Relaxed structures from a DFT study of these cases:
- a C dangling bond (backed by three Si) near the interface of SiO2 on the polar faces of 4H-SiC (model 2)
- a C dangling bond (backed by three Si) with added H near the interface of SiO2 on the polar faces of 4H-SiC (model 2)

They can include metastable forms and reference structures, such as a clean host or a free molecule. Learned potentials proposed many of the starting structures, and made any amorphous part.

A periodic cell (C91H7O62Si119, charge -1), relaxed in r2SCAN:
279
Lattice="11.0972 0 0 -0.4268 11.089 0 -0.5752 0.4311 25.8088" pbc="T T T"
C 1.592 0.623 0.678
C 9.682 1.323 0.665
C 3.698 2.871 0.698
C 8.816 4.266 0.727
C 5.82 5.066 0.711
C 2.795 5.803 0.724
C 7.072 10.186 0.683
C 4.128 10.988 0.691
C 6.692 2.089 0.788
C 0.706 3.566 0.809
C -0.182 6.512 0.776
C 7.956 7.26 0.773
C 4.965 7.998 0.758
C 1.966 8.743 0.776
C 10.101 9.48 0.779
Si 6.275 0.427 1.302
Si 3.277 1.142 1.331
Si 0.279 1.827 1.34
Si 8.34 2.536 1.316
Si 5.449 3.278 1.299
Si 7.547 5.523 1.338
Si 4.518 6.287 1.34
Si 3.691 9.24 1.311
Si 0.711 9.995 1.337
Si 8.805 10.708 1.295
Si 2.414 4.069 1.375
Si 10.501 4.778 1.397
Si 1.53 7.028 1.379
Si 9.653 7.761 1.372
Si 6.663 8.475 1.367
C 6.246 0.342 3.234
C 3.27 1.117 3.232
C 0.279 1.833 3.24
C 8.412 2.574 3.245
C 5.387 3.342 3.231
C 7.53 5.526 3.242
C 4.53 6.279 3.24
C 3.685 9.25 3.223
C 0.701 9.991 3.238
C 8.792 10.711 3.212
C 2.407 4.065 3.262
C 10.515 4.797 3.277
C 1.547 7.023 3.265
C 9.66 7.757 3.263
C 6.673 8.486 3.257
Si 6.679 2.089 3.814
Si 1.562 0.617 3.865
Si 9.662 1.346 3.855
Si 3.701 2.842 3.867
Si 0.7 3.561 3.877
Si 8.806 4.286 3.872
Si 5.814 5.042 3.858
Si 2.831 5.787 3.875
Si -0.158 6.526 3.882
Si 7.952 7.254 3.868
Si 4.959 8.007 3.854
Si 1.979 8.758 3.858
Si 10.085 9.492 3.852
Si 7.091 10.22 3.855
Si 4.123 10.967 3.852
C 6.671 2.095 5.736
C 4.957 8.002 5.747
C 10.092 9.488 5.747
C 7.103 10.225 5.749
C 1.555 0.616 5.763
C 9.67 1.345 5.753
C 3.687 2.83 5.768
C 0.7 3.564 5.773
C 8.805 4.299 5.766
C 5.817 5.045 5.756
C 2.829 5.782 5.764
C -0.15 6.524 5.768
C 7.957 7.256 5.757
C 1.976 8.751 5.752
C 4.107 10.968 5.751
Si 10.942 0.12 6.388
Si 7.954 0.872 6.362
Si 4.973 1.601 6.383
Si 1.983 2.337 6.4
Si 10.087 3.069 6.394
Si 7.095 3.812 6.386
Si 4.113 4.556 6.395
Si 1.126 5.29 6.401
Si 9.242 6.019 6.381
Si 6.242 6.766 6.37
Si 3.245 7.51 6.373
Si 0.27 8.253 6.384
Si 8.385 8.991 6.363
Si 5.388 9.732 6.362
Si 2.406 10.473 6.388
C 7.958 0.884 8.255
C 4.97 1.601 8.294
C 1.98 2.337 8.305
C 10.091 3.073 8.3
C 7.095 3.82 8.298
C 4.108 4.559 8.303
C 1.127 5.29 8.308
C 9.255 6.011 8.268
C 6.242 6.764 8.262
C 3.231 7.504 8.259
C 0.268 8.25 8.288
C 8.386 8.989 8.251
C 5.386 9.727 8.253
C 2.401 10.471 8.293
C -0.585 11.207 8.294
Si 7.975 7.243 8.837
Si 4.935 7.989 8.844
Si 7.105 10.246 8.826
Si 1.546 0.613 8.922
Si 9.659 1.353 8.917
Si 6.679 2.096 8.919
Si 3.689 2.832 8.925
Si 0.699 3.567 8.932
Si 8.807 4.301 8.921
Si 5.813 5.051 8.923
Si 2.829 5.791 8.933
Si -0.15 6.524 8.922
Si 1.975 8.743 8.909
Si 10.083 9.478 8.904
Si 4.116 10.958 8.9
C 7.982 7.233 10.687
C 4.924 7.976 10.701
C 7.109 10.251 10.676
C 1.54 0.615 10.821
C 9.657 1.349 10.825
C 6.684 2.092 10.829
C 3.688 2.833 10.824
C 0.696 3.572 10.833
C 8.802 4.304 10.827
C 5.809 5.048 10.835
C 2.827 5.796 10.848
C -0.149 6.529 10.831
C 1.982 8.748 10.805
C 10.083 9.473 10.803
C 4.122 10.954 10.795
Si 6.67 8.489 11.118
Si 6.271 0.346 11.407
Si 3.261 1.098 11.425
Si 7.522 5.562 11.423
Si 9.638 7.744 11.424
Si 3.707 9.217 11.413
Si 0.7 9.969 11.437
Si 8.785 10.698 11.407
Si 0.259 1.853 11.472
Si 8.389 2.579 11.486
Si 5.398 3.312 11.474
Si 2.405 4.066 11.472
Si 10.507 4.804 11.458
Si 4.536 6.29 11.475
Si 1.556 7.046 11.483
C 6.665 8.478 12.845
C 6.298 0.314 13.321
C 3.269 1.084 13.31
C 7.504 5.594 13.325
C 3.753 9.212 13.323
C 0.703 9.966 13.337
C 8.765 10.662 13.308
C 0.242 1.863 13.4
C 8.4 2.58 13.434
C 5.404 3.288 13.401
C 2.408 4.07 13.377
C 10.494 4.819 13.351
C 1.554 7.085 13.411
C 9.605 7.744 13.361
C 4.546 6.3 13.469
Si 7.045 9.975 13.84
Si 1.543 0.616 13.924
Si 7.776 7.427 13.858
Si 5.201 8.068 13.883
Si 10.073 9.456 13.882
Si 4.162 10.948 13.856
Si 9.646 1.262 14.015
Si 6.699 2.023 13.997
Si 3.672 2.796 13.961
Si 0.678 3.607 14.003
Si 8.779 4.37 13.975
Si 5.838 5.038 13.972
Si 2.8 5.812 14.046
Si -0.182 6.548 13.967
Si 2.049 8.832 14.027
C 6.68 8.504 15.165
H 1.511 0.615 15.391
O 9.977 9.428 15.516
O 4.256 10.894 15.487
O 9.716 0.908 15.648
O 6.759 1.884 15.629
O 3.592 2.672 15.587
O 0.684 3.872 15.649
O 8.624 4.529 15.617
O 6.014 5.032 15.61
O -0.057 6.418 15.606
O 2.5 5.757 15.69
O 2.231 9.227 15.666
H 6.696 8.517 16.25
Si 1.006 5.365 16.271
Si 3.178 10.271 16.521
Si 9.592 10.625 16.507
Si 7.326 4.826 16.552
Si 3.563 2.04 17.064
O 2.924 0.527 17.167
Si 6.588 2.121 17.219
O 8.325 10.205 17.449
O 7.534 6.084 17.521
O -0.249 10.794 17.502
O 5.058 1.924 17.647
O 7.059 3.616 17.565
O 4.038 9.544 17.668
O 0.831 5.478 17.867
O 2.756 3.095 17.991
O 7.498 1.213 18.158
O 5.785 7.714 18.458
Si 7.917 11.091 18.756
O 0.738 1.821 18.87
Si 6.902 6.638 18.898
Si 4.486 8.573 18.859
Si 0.167 0.359 18.973
O 3.273 7.551 19.08
Si 1.922 2.775 19.343
O 9.723 0.452 19.469
Si 0.541 5.405 19.463
O 8.096 7.454 19.59
O 6.33 5.494 19.917
O 10.104 5.768 19.862
O -0.508 8.357 19.92
O 7.049 10.38 19.903
O 1.085 3.989 19.978
O 0.67 10.642 20.024
O 3.774 5.238 20.285
O 1.406 6.437 20.347
Si 9.501 7.216 20.313
O 4.758 9.332 20.265
O 5.303 0.798 20.357
O 2.925 2.108 20.405
Si 2.988 6.643 20.374
Si 5.688 10.559 20.764
Si 5.215 4.836 20.915
Si 0.186 9.421 20.944
Si 4.349 1.853 21.119
O 5.222 3.225 21.063
O 3.487 7.385 21.711
O 1.382 8.831 21.828
O 9.187 7.434 21.89
O 10.124 9.888 21.977
O 6.021 10.621 22.346
O 5.345 5.42 22.418
O 3.973 1.192 22.547
Si 2.696 8.409 22.663
Si 9.338 8.761 22.824
O 3.531 9.722 23.069
O 7.98 9.377 23.386
Si 6.994 10.64 23.645
Si 3.078 11.176 23.626
O 8.163 0.981 23.755
O 1.459 11.055 23.846
O 7.041 4.223 23.892
Si 5.509 4.673 23.852
O 4.564 3.357 23.991
O 2.452 7.628 24.049
O -0.427 1.153 24.093
O 1.899 2.486 24.127
O 2.691 4.928 24.07
O 10.223 8.308 24.097
O 9.358 3.372 24.212
O 0.451 6.037 24.234
O 8.967 6.01 24.216
Si 1.087 1.159 24.628
Si 9.271 1.801 24.613
Si 3.082 3.458 24.661
Si 8.377 4.578 24.696
Si 1.994 6.221 24.701
Si 10.254 6.83 24.76
O 4.124 0.518 25.048
O 5.228 5.746 25.055
O 6.252 10.36 25.05
H 0.126 4.014 25.523
H 7.36 7.716 25.486
H 4.428 8.422 25.472
H 1.357 9.161 25.491
H 9.551 9.87 25.496

A periodic cell (C91H7O62Si119, net moment 1 μB), relaxed in r2SCAN:
279
Lattice="11.0972 0 0 -0.4268 11.089 0 -0.5752 0.4311 25.8088" pbc="T T T"
C 1.585 0.623 0.673
C 9.68 1.323 0.652
C 3.679 2.872 0.7
C 8.822 4.269 0.725
C 5.818 5.077 0.697
C 2.791 5.802 0.715
C 4.96 8 0.748
C 7.071 10.178 0.666
C 4.115 10.986 0.683
C 0.7 3.566 0.805
C -0.186 6.512 0.766
C 7.955 7.258 0.763
C 1.957 8.741 0.766
C 10.096 9.48 0.768
C 6.679 2.084 0.906
Si 6.248 0.349 1.33
Si 3.262 1.139 1.335
Si 0.283 1.828 1.339
Si 8.407 2.555 1.336
Si 5.384 3.331 1.316
Si 7.547 5.528 1.337
Si 4.507 6.295 1.337
Si 3.677 9.231 1.303
Si 0.705 9.993 1.334
Si 8.805 10.703 1.29
Si 2.399 4.077 1.378
Si 10.508 4.786 1.399
Si 1.525 7.027 1.374
Si 9.652 7.76 1.367
Si 6.66 8.464 1.361
C 6.245 0.351 3.234
C 3.263 1.116 3.229
C 0.272 1.833 3.235
C 8.395 2.57 3.241
C 5.389 3.337 3.227
C 7.527 5.528 3.235
C 4.526 6.279 3.233
C 6.669 8.488 3.248
C 3.682 9.251 3.213
C 0.696 9.99 3.232
C 8.789 10.71 3.203
C 2.402 4.066 3.26
C 10.511 4.796 3.274
C 1.544 7.022 3.258
C 9.658 7.756 3.255
Si 6.673 2.09 3.844
Si 1.554 0.614 3.868
Si 9.663 1.337 3.858
Si 3.687 2.838 3.872
Si 0.695 3.561 3.882
Si 8.803 4.297 3.876
Si 5.814 5.052 3.861
Si 2.825 5.789 3.878
Si -0.16 6.528 3.884
Si 7.952 7.257 3.868
Si 4.955 8.008 3.854
Si 1.974 8.757 3.858
Si 10.084 9.488 3.852
Si 7.097 10.213 3.858
Si 4.108 10.964 3.856
C 9.664 1.347 5.746
C 6.667 2.095 5.739
C 5.812 5.043 5.749
C 4.953 8.002 5.74
C 1.973 8.751 5.747
C 10.088 9.488 5.742
C 7.098 10.225 5.742
C 4.106 10.967 5.745
C 1.551 0.616 5.759
C 3.685 2.831 5.763
C 0.696 3.564 5.77
C 8.801 4.297 5.76
C 2.826 5.782 5.76
C -0.154 6.524 5.764
C 7.953 7.255 5.751
Si 10.939 0.119 6.39
Si 7.953 0.87 6.367
Si 4.966 1.6 6.39
Si 1.978 2.337 6.403
Si 10.085 3.07 6.397
Si 7.092 3.815 6.392
Si 4.108 4.557 6.399
Si 1.123 5.291 6.404
Si 9.24 6.02 6.382
Si 6.238 6.767 6.371
Si 3.241 7.51 6.375
Si 0.267 8.253 6.386
Si 8.383 8.989 6.365
Si 5.384 9.73 6.364
Si 2.401 10.472 6.39
C 8.383 8.988 8.246
C 5.383 9.726 8.249
C 7.956 0.884 8.252
C 4.967 1.601 8.291
C 1.977 2.337 8.301
C 10.088 3.073 8.297
C 7.093 3.82 8.295
C 4.105 4.558 8.299
C 1.125 5.29 8.305
C 9.252 6.011 8.264
C 6.239 6.763 8.258
C 3.229 7.503 8.256
C 0.266 8.25 8.285
C 2.399 10.471 8.288
C -0.588 11.208 8.29
Si 7.972 7.243 8.838
Si 4.932 7.988 8.845
Si 7.102 10.245 8.829
Si 1.543 0.613 8.924
Si 9.657 1.353 8.92
Si 6.676 2.096 8.922
Si 3.686 2.832 8.929
Si 0.696 3.567 8.935
Si 8.805 4.301 8.924
Si 5.81 5.051 8.926
Si 2.826 5.791 8.936
Si -0.153 6.524 8.925
Si 1.972 8.743 8.911
Si 10.08 9.477 8.906
Si 4.114 10.957 8.903
C 7.98 7.233 10.684
C 4.922 7.975 10.698
C 7.107 10.251 10.674
C 1.538 0.615 10.818
C 9.655 1.349 10.822
C 6.681 2.091 10.826
C 3.686 2.833 10.822
C 0.694 3.571 10.831
C 8.8 4.304 10.824
C 5.806 5.047 10.833
C 2.825 5.796 10.846
C -0.151 6.529 10.828
C 1.98 8.747 10.802
C 10.081 9.472 10.8
C 4.12 10.953 10.792
Si 6.668 8.488 11.118
Si 6.269 0.345 11.409
Si 3.259 1.097 11.426
Si 7.52 5.562 11.424
Si 9.636 7.744 11.425
Si 3.705 9.216 11.414
Si 0.698 9.968 11.438
Si 8.783 10.697 11.407
Si 0.257 1.853 11.473
Si 8.388 2.579 11.487
Si 5.396 3.311 11.475
Si 2.403 4.066 11.474
Si 10.505 4.804 11.459
Si 4.534 6.29 11.477
Si 1.554 7.045 11.485
C 6.664 8.477 12.844
C 6.296 0.314 13.319
C 3.268 1.083 13.309
C 7.503 5.593 13.324
C 3.752 9.211 13.322
C 0.701 9.966 13.334
C 8.764 10.661 13.305
C 0.241 1.863 13.399
C 8.399 2.579 13.431
C 5.403 3.287 13.399
C 2.407 4.069 13.376
C 10.493 4.818 13.35
C 1.552 7.084 13.409
C 9.604 7.743 13.359
C 4.545 6.3 13.467
Si 7.043 9.974 13.84
Si 1.542 0.615 13.924
Si 7.775 7.427 13.859
Si 5.2 8.067 13.883
Si 10.072 9.455 13.881
Si 4.161 10.947 13.857
Si 9.645 1.262 14.013
Si 6.699 2.022 13.997
Si 3.671 2.796 13.962
Si 0.677 3.607 14.005
Si 8.778 4.369 13.974
Si 5.837 5.037 13.973
Si 2.799 5.812 14.046
Si -0.183 6.548 13.969
Si 2.047 8.831 14.027
C 6.679 8.505 15.163
H 1.51 0.615 15.391
O 9.977 9.427 15.513
O 4.255 10.891 15.488
O 9.714 0.908 15.644
O 6.761 1.883 15.629
O 3.595 2.671 15.587
O 8.623 4.524 15.615
O 6.015 5.033 15.61
O -0.058 6.417 15.607
O 0.685 3.872 15.65
O 2.5 5.758 15.689
O 2.229 9.226 15.665
H 6.696 8.519 16.248
Si 1.007 5.366 16.273
Si 3.175 10.269 16.521
Si 9.594 10.626 16.503
Si 7.326 4.824 16.551
Si 3.568 2.037 17.064
O 2.924 0.526 17.167
Si 6.59 2.119 17.219
O 8.329 10.204 17.447
O 7.542 6.082 17.519
O -0.245 10.8 17.495
O 5.061 1.917 17.648
O 7.056 3.615 17.566
O 4.032 9.539 17.67
O 0.838 5.481 17.871
O 2.767 3.095 17.995
O 7.502 1.214 18.161
O 5.795 7.717 18.457
Si 7.924 11.092 18.753
O 0.739 1.83 18.868
Si 6.912 6.641 18.892
Si 4.491 8.568 18.856
Si 0.171 0.366 18.964
O 3.287 7.538 19.086
Si 1.927 2.777 19.341
O 9.73 0.45 19.47
Si 0.551 5.408 19.467
O 8.105 7.455 19.589
O 6.34 5.496 19.919
O 10.115 5.77 19.872
O -0.496 8.359 19.922
O 7.058 10.377 19.901
O 1.097 3.992 19.984
O 0.682 10.649 20.012
O 3.782 5.231 20.308
Si 9.51 7.219 20.31
O 4.762 9.327 20.265
O 5.307 0.792 20.358
O 2.928 2.107 20.409
O 1.416 6.437 20.359
Si 2.998 6.638 20.382
Si 5.696 10.553 20.753
Si 5.232 4.83 20.91
Si 0.203 9.43 20.932
Si 4.355 1.851 21.11
O 5.233 3.22 21.076
O 3.501 7.38 21.723
O 1.407 8.853 21.819
O 9.19 7.446 21.89
O 10.148 9.897 21.977
O 6.031 10.614 22.341
O 5.382 5.403 22.424
O 3.987 1.204 22.555
Si 2.708 8.414 22.659
Si 9.357 8.772 22.816
O 3.549 9.72 23.093
O 8.011 9.399 23.404
Si 7 10.642 23.634
Si 3.097 11.181 23.623
O 8.144 0.999 23.768
Si 5.512 4.679 23.86
O 1.48 11.057 23.862
O 7.025 4.171 23.975
O 2.438 7.632 24.044
O -0.424 1.141 24.084
O 1.894 2.492 24.128
O 4.59 3.351 24.069
O 2.709 4.932 24.061
O 10.239 8.306 24.091
O 9.375 3.377 24.206
O 0.448 6.016 24.233
O 8.959 6.013 24.208
Si 1.09 1.156 24.622
Si 9.282 1.804 24.594
Si 3.073 3.462 24.662
Si 8.395 4.579 24.694
Si 1.992 6.221 24.688
Si 10.256 6.829 24.747
O 4.147 0.55 25.05
O 5.228 5.769 25.05
O 6.244 10.364 25.04
H 0.124 4.019 25.519
H 7.359 7.713 25.475
H 4.421 8.42 25.462
H 1.347 9.158 25.481
H 9.548 9.867 25.485

A periodic cell (C91H7O62Si119, charge +1), relaxed in r2SCAN:
279
Lattice="11.0972 0 0 -0.4268 11.089 0 -0.5752 0.4311 25.8088" pbc="T T T"
C 1.595 0.628 0.673
C 9.692 1.328 0.653
C 3.686 2.875 0.705
C 8.838 4.276 0.73
C 5.836 5.088 0.691
C 2.804 5.806 0.712
C 4.973 8.007 0.743
C 7.089 10.181 0.654
C 4.122 10.992 0.679
C 0.713 3.572 0.805
C -0.173 6.517 0.763
C 7.969 7.264 0.759
C 1.968 8.745 0.762
C 10.109 9.485 0.765
C 6.69 2.09 1.026
Si 6.25 0.327 1.336
Si 3.268 1.142 1.336
Si 0.3 1.835 1.341
Si 8.449 2.568 1.345
Si 5.373 3.357 1.315
Si 7.564 5.537 1.337
Si 4.516 6.304 1.335
Si 3.685 9.232 1.298
Si 0.717 9.997 1.333
Si 8.821 10.706 1.289
Si 2.407 4.087 1.379
Si 10.528 4.797 1.401
Si 1.538 7.032 1.371
Si 9.667 7.764 1.364
Si 6.672 8.465 1.358
C 6.263 0.363 3.249
C 3.273 1.12 3.229
C 0.285 1.839 3.234
C 5.409 3.338 3.239
C 7.542 5.537 3.234
C 4.54 6.284 3.23
C 6.684 8.494 3.244
C 3.695 9.257 3.208
C 0.71 9.995 3.23
C 8.805 10.714 3.201
C 8.402 2.576 3.26
C 2.415 4.071 3.26
C 10.526 4.803 3.275
C 1.559 7.027 3.255
C 9.673 7.762 3.253
Si 1.564 0.616 3.871
Si 9.684 1.335 3.862
Si 6.687 2.096 3.864
Si 3.69 2.84 3.874
Si 0.708 3.567 3.887
Si 8.82 4.315 3.879
Si 5.831 5.069 3.862
Si 2.839 5.796 3.881
Si -0.143 6.536 3.886
Si 7.969 7.266 3.869
Si 4.968 8.015 3.854
Si 1.987 8.761 3.858
Si 10.102 9.49 3.853
Si 7.119 10.212 3.86
Si 4.111 10.966 3.857
C 9.678 1.353 5.748
C 6.681 2.1 5.748
C 5.827 5.047 5.748
C 7.968 7.261 5.749
C 4.968 8.008 5.738
C 1.988 8.756 5.744
C 10.104 9.493 5.74
C 7.112 10.231 5.742
C 4.123 10.973 5.744
C 1.566 0.621 5.758
C 3.701 2.837 5.762
C 0.711 3.569 5.77
C 8.816 4.301 5.761
C 2.84 5.788 5.759
C -0.138 6.53 5.764
Si -0.142 0.122 6.393
Si 7.968 0.875 6.373
Si 4.98 1.605 6.395
Si 1.99 2.341 6.405
Si 10.102 3.076 6.402
Si 7.107 3.822 6.398
Si 4.121 4.564 6.401
Si 1.138 5.297 6.408
Si 9.257 6.029 6.384
Si 6.253 6.775 6.371
Si 3.256 7.515 6.376
Si 0.283 8.258 6.389
Si 8.4 8.994 6.366
Si 5.398 9.733 6.366
Si 2.414 10.475 6.391
C 8.398 8.994 8.246
C 5.398 9.731 8.248
C 7.972 0.888 8.253
C 4.982 1.605 8.293
C 1.994 2.343 8.3
C 10.104 3.078 8.298
C 7.108 3.826 8.297
C 4.121 4.563 8.299
C 1.14 5.295 8.305
C 9.267 6.015 8.264
C 6.254 6.767 8.256
C 3.244 7.508 8.255
C 0.281 8.255 8.284
C 2.415 10.476 8.286
C -0.573 11.213 8.29
Si 7.986 7.248 8.838
Si 4.946 7.992 8.846
Si 7.117 10.25 8.831
Si 1.56 0.618 8.926
Si 9.674 1.358 8.925
Si 6.691 2.101 8.925
Si 3.701 2.838 8.933
Si 0.712 3.573 8.938
Si 8.821 4.306 8.929
Si 5.824 5.056 8.93
Si 2.842 5.796 8.939
Si -0.136 6.529 8.928
Si 1.988 8.746 8.913
Si 10.097 9.482 8.909
Si 4.129 10.961 8.906
C 7.997 7.237 10.685
C 4.939 7.979 10.697
C 7.124 10.256 10.674
C 1.556 0.62 10.817
C 9.673 1.353 10.823
C 6.698 2.096 10.826
C 3.703 2.837 10.822
C 0.712 3.576 10.831
C 8.817 4.308 10.825
C 5.823 5.052 10.833
C 2.842 5.8 10.846
C -0.134 6.533 10.828
C 1.998 8.752 10.801
C 10.098 9.477 10.8
C 4.137 10.957 10.792
Si 6.683 8.495 11.118
Si 6.285 0.35 11.412
Si 3.275 1.101 11.43
Si 7.536 5.565 11.429
Si 9.653 7.748 11.43
Si 3.721 9.221 11.416
Si 0.715 9.973 11.441
Si 8.8 10.702 11.41
Si 0.274 1.858 11.477
Si 8.405 2.583 11.491
Si 5.412 3.316 11.479
Si 2.419 4.071 11.478
Si 10.522 4.809 11.463
Si 4.55 6.294 11.481
Si 1.571 7.05 11.489
C 6.685 8.478 12.844
C 6.316 0.316 13.319
C 3.287 1.086 13.31
C 7.522 5.596 13.324
C 3.771 9.213 13.32
C 0.72 9.969 13.335
C 8.783 10.664 13.305
C 0.26 1.866 13.399
C 8.417 2.582 13.431
C 5.421 3.29 13.4
C 2.426 4.072 13.377
C 10.512 4.821 13.351
C 1.571 7.088 13.409
C 9.623 7.746 13.359
C 4.564 6.302 13.467
Si 7.064 9.977 13.842
Si 1.56 0.618 13.929
Si 7.795 7.428 13.862
Si 5.219 8.068 13.885
Si 10.092 9.458 13.885
Si 4.181 10.948 13.861
Si 9.664 1.264 14.018
Si 6.719 2.024 14.002
Si 3.69 2.798 13.966
Si 0.696 3.61 14.01
Si 8.797 4.371 13.979
Si 5.857 5.039 13.978
Si -0.163 6.55 13.974
Si 2.066 8.834 14.031
Si 2.817 5.815 14.051
C 6.698 8.507 15.162
H 1.529 0.618 15.394
O 9.994 9.428 15.514
O 4.276 10.89 15.489
O 9.734 0.908 15.645
O 6.78 1.884 15.631
O 3.613 2.675 15.589
O 8.643 4.528 15.617
O 6.037 5.037 15.612
O -0.038 6.421 15.609
O 0.704 3.876 15.652
O 2.519 5.762 15.691
O 2.249 9.231 15.664
H 6.714 8.523 16.247
Si 1.025 5.37 16.279
Si 3.195 10.272 16.525
Si 9.613 10.626 16.507
Si 7.348 4.826 16.556
Si 3.587 2.042 17.068
O 2.942 0.531 17.166
Si 6.61 2.12 17.223
O 8.347 10.205 17.449
O 7.565 6.085 17.522
O -0.224 10.801 17.495
O 5.08 1.919 17.65
O 7.076 3.616 17.567
O 4.05 9.54 17.673
O 0.856 5.486 17.875
O 2.788 3.102 17.998
O 7.519 1.213 18.164
O 5.812 7.716 18.455
Si 7.945 11.094 18.756
O 0.759 1.835 18.862
Si 6.931 6.644 18.894
Si 4.509 8.567 18.856
Si 0.192 0.371 18.962
O 3.305 7.538 19.09
Si 1.943 2.783 19.341
O 9.752 0.453 19.47
Si 0.568 5.412 19.472
O 8.12 7.46 19.596
O 6.36 5.498 19.922
O 10.132 5.775 19.877
O -0.479 8.365 19.926
O 7.081 10.382 19.909
O 1.113 3.995 19.988
O 0.704 10.657 20.012
O 3.8 5.232 20.317
Si 9.527 7.224 20.311
O 4.783 9.325 20.267
O 5.32 0.791 20.361
O 2.943 2.112 20.413
O 1.433 6.44 20.367
Si 3.016 6.639 20.385
Si 5.714 10.553 20.749
Si 5.252 4.829 20.907
Si 0.223 9.438 20.93
Si 4.37 1.854 21.107
O 5.252 3.221 21.084
O 3.52 7.381 21.728
O 1.427 8.865 21.823
O 9.209 7.452 21.894
O 10.171 9.906 21.981
O 6.044 10.616 22.342
O 5.405 5.398 22.428
O 4.004 1.215 22.561
Si 2.727 8.42 22.656
Si 9.378 8.78 22.812
O 3.569 9.722 23.105
O 8.035 9.41 23.413
Si 7.015 10.643 23.628
Si 3.118 11.186 23.621
O 8.144 1.008 23.782
Si 5.526 4.682 23.861
O 1.503 11.062 23.874
O 7.033 4.158 24.008
O 2.451 7.638 24.046
O -0.414 1.138 24.088
O 1.901 2.5 24.135
O 4.613 3.349 24.104
O 2.731 4.936 24.06
O -0.842 8.313 24.095
O 9.395 3.382 24.208
O 0.462 6.013 24.234
O 8.968 6.018 24.213
Si 1.103 1.159 24.619
Si 9.296 1.808 24.587
Si 3.083 3.466 24.661
Si 8.414 4.583 24.693
Si 2.007 6.226 24.68
Si 10.272 6.834 24.74
O 6.258 10.36 25.041
O 4.172 0.565 25.051
O 5.239 5.776 25.051
H 0.137 4.026 25.519
H 7.373 7.716 25.471
H 4.433 8.425 25.457
H 1.357 9.161 25.477
H 9.559 9.871 25.482
